Relaxed surfaces of Rh5AgZn6 (Immm)

Miller indices refer to the conventional cell with roughly a = 4.3 Å, b = 6.1 Å, c = 12.9 Å. A slab's termination, or an adsorbate's site, needn't be the most stable one. Unless it was free, the lattice is the bulk crystal's, which may come from another functional.

A (100) slab (5 Ag, 25 Rh and 30 Zn atoms), relaxed in r2SCAN:
60
Lattice="6.0535 0 0 0 12.7035 0 0 0 22.8692" pbc="T T F"
Ag 3.027 0 7.128
Zn 1.581 6.352 7.061
Zn 4.472 6.352 7.061
Rh 0 0 7.242
Zn 1.427 2.201 7.195
Zn 4.626 2.201 7.195
Zn 1.427 10.503 7.195
Zn 4.626 10.503 7.195
Rh 3.027 4.232 7.302
Rh 0 4.332 7.327
Rh 0 8.372 7.327
Rh 3.027 8.471 7.302
Zn 1.433 0 9.306
Zn 4.62 0 9.306
Rh 3.027 2.037 9.279
Rh 0 2.139 9.341
Zn 1.555 4.19 9.347
Zn 4.499 4.19 9.347
Ag 0 6.352 9.326
Rh 3.027 6.352 9.276
Zn 1.555 8.513 9.347
Zn 4.499 8.513 9.347
Rh 0 10.564 9.341
Rh 3.027 10.667 9.279
Rh 0 0 11.435
Ag 3.027 0 11.435
Zn 1.489 2.163 11.435
Zn 4.565 2.163 11.435
Rh 3.027 4.214 11.435
Rh 0 4.307 11.435
Zn 1.614 6.352 11.435
Zn 4.439 6.352 11.435
Rh 0 8.396 11.435
Rh 3.027 8.489 11.435
Zn 1.489 10.541 11.435
Zn 4.565 10.541 11.435
Rh 0 2.139 13.528
Zn 1.555 4.19 13.522
Zn 4.499 4.19 13.522
Ag 0 6.352 13.543
Zn 1.555 8.513 13.522
Zn 4.499 8.513 13.522
Rh 0 10.564 13.528
Zn 1.433 0 13.563
Zn 4.62 0 13.563
Rh 3.027 2.037 13.591
Rh 3.027 6.352 13.594
Rh 3.027 10.667 13.591
Rh 0 4.332 15.543
Rh 0 8.372 15.543
Rh 0 0 15.628
Rh 3.027 4.232 15.568
Rh 3.027 8.471 15.568
Ag 3.027 0 15.741
Zn 1.427 2.201 15.674
Zn 4.626 2.201 15.674
Zn 1.427 10.503 15.674
Zn 4.626 10.503 15.674
Zn 1.581 6.352 15.808
Zn 4.472 6.352 15.808

A (001) slab (2 Ag, 10 Rh and 12 Zn atoms), relaxed in r2SCAN with the first 8 atoms held:
24
Lattice="4.2346 0 0 0 6.0535 0 0 0 25.0655" pbc="T T F"
Rh 0 0 11.514
Zn 2.117 1.429 11.514
Ag 0 3.027 11.514
Zn 2.117 4.624 11.514
Rh 2.117 0 13.648
Rh 2.117 3.027 13.552
Zn 0 1.469 13.686
Zn 0 4.584 13.686
Rh 0 0 7.332
Zn 2.117 1.532 7.267
Zn 2.117 4.522 7.267
Rh 0 3.027 7.398
Rh 2.117 0 9.371
Zn 0 1.473 9.382
Rh 2.117 3.027 9.444
Zn 0 4.581 9.382
Zn 2.117 1.54 15.676
Rh 0 3.027 15.711
Zn 2.117 4.513 15.676
Rh 0 0 15.879
Rh 2.117 3.027 17.749
Ag 2.117 0 17.914
Zn 0 1.639 17.876
Zn 0 4.414 17.876

A (123) slab (5 Ag, 25 Rh and 30 Zn atoms), relaxed in r2SCAN:
60
Lattice="7.3477 0 0 0.0532 10.41 0 0 0 23.0328" pbc="T T F"
Zn 6.165 0.892 7.119
Zn 3.646 2.638 7.162
Zn 6.143 5.935 7.231
Ag 6.16 8.635 7.184
Zn 1.37 9.544 7.241
Zn 1.217 4.299 7.271
Rh 3.645 5.217 7.344
Rh 1.193 6.921 7.342
Zn 3.602 7.818 7.255
Rh 3.737 0.035 7.396
Rh 1.245 1.709 7.364
Rh 6.122 3.4 7.368
Rh 4.931 6.91 9.325
Rh 7.306 10.376 9.307
Zn 2.367 0.82 9.431
Ag 4.89 1.7 9.404
Zn 0.061 2.592 9.416
Rh 2.51 3.445 9.425
Zn 4.926 4.349 9.351
Rh 7.354 5.173 9.405
Zn 2.428 6.069 9.377
Zn 7.384 7.759 9.436
Rh 2.455 8.648 9.399
Zn 4.897 9.456 9.433
Zn 3.724 7.787 11.442
Rh 1.176 1.682 11.535
Rh 6.042 3.408 11.484
Zn 1.152 4.257 11.525
Ag 3.66 5.149 11.516
Zn 6.168 6.041 11.508
Rh 1.278 6.89 11.549
Rh 6.145 8.616 11.498
Zn 1.191 9.527 11.457
Rh 3.687 10.354 11.516
Zn 6.13 0.771 11.576
Zn 3.596 2.511 11.591
Zn 2.424 0.842 13.6
Rh 4.866 1.65 13.633
Zn 7.284 2.539 13.597
Rh 7.315 5.125 13.628
Rh 4.811 6.852 13.608
Zn 7.26 7.706 13.617
Ag 2.431 8.597 13.629
Zn 4.954 9.478 13.601
Rh 2.39 3.388 13.708
Zn 4.893 4.229 13.656
Zn 2.394 5.948 13.681
Rh 0.068 10.332 13.726
Rh 3.584 10.263 15.637
Rh 6.128 3.377 15.691
Rh 3.676 5.081 15.688
Rh 1.198 6.898 15.664
Rh 6.076 8.589 15.669
Zn 5.951 0.754 15.792
Ag 1.161 1.663 15.849
Zn 3.719 2.48 15.778
Zn 1.178 4.363 15.802
Zn 6.104 5.999 15.762
Zn 3.675 7.66 15.871
Zn 1.156 9.406 15.914

A (101) slab (6 Ag, 30 Rh and 36 Zn atoms), relaxed in r2SCAN:
72
Lattice="6.0535 0 0 0 13.3907 0 0 0 26.4518" pbc="T T F"
Ag 3.027 13.37 7.27
Rh 0 0.072 7.437
Zn 1.457 2.106 7.89
Zn 4.596 2.106 7.89
Zn 1.516 8.881 8.003
Zn 4.538 8.881 8.003
Rh 3.027 3.968 8.636
Rh 0 10.795 8.59
Rh 0 4.043 8.675
Rh 3.027 10.779 8.695
Zn 1.577 6.058 8.968
Zn 4.476 6.058 8.968
Zn 1.472 12.721 9.301
Zn 4.582 12.721 9.301
Rh 0 7.91 9.779
Rh 3.027 7.995 9.8
Rh 3.027 1.29 9.866
Rh 0 1.357 9.915
Zn 1.547 3.315 10.576
Zn 4.506 3.315 10.576
Zn 1.455 9.964 10.564
Zn 4.598 9.964 10.564
Ag 0 5.414 11.145
Rh 3.027 5.416 11.097
Rh 0 12.04 11.291
Ag 3.027 12.024 11.314
Zn 1.475 0.72 11.907
Zn 4.578 0.72 11.907
Zn 1.562 7.435 11.867
Zn 4.492 7.435 11.867
Rh 3.027 2.655 12.561
Rh 0 2.751 12.58
Rh 0 9.341 12.589
Rh 3.027 9.441 12.622
Zn 1.612 4.721 13.132
Zn 4.441 4.721 13.132
Zn 1.415 11.348 13.32
Zn 4.639 11.348 13.32
Rh 0 6.628 13.829
Rh 0 0.023 13.891
Rh 3.027 6.728 13.863
Rh 3.027 13.317 13.872
Zn 1.551 1.958 14.545
Zn 4.502 1.958 14.545
Zn 1.465 8.634 14.585
Zn 4.588 8.634 14.585
Ag 0 4.045 15.137
Rh 3.027 4.029 15.161
Ag 3.027 10.655 15.307
Rh 0 10.653 15.355
Zn 1.571 6.105 15.888
Zn 4.482 6.105 15.888
Zn 1.479 12.754 15.876
Zn 4.574 12.754 15.876
Rh 3.027 1.321 16.537
Rh 0 1.388 16.586
Rh 0 8.074 16.652
Rh 3.027 8.159 16.673
Zn 1.555 3.348 17.151
Zn 4.499 3.348 17.151
Zn 1.45 10.01 17.484
Zn 4.604 10.01 17.484
Rh 0 5.289 17.757
Rh 3.027 12.026 17.777
Rh 0 12.101 17.816
Rh 3.027 5.274 17.862
Zn 1.511 7.188 18.449
Zn 4.542 7.188 18.449
Zn 1.569 0.572 18.562
Zn 4.484 0.572 18.562
Rh 3.027 2.605 19.014
Ag 0 2.699 19.181
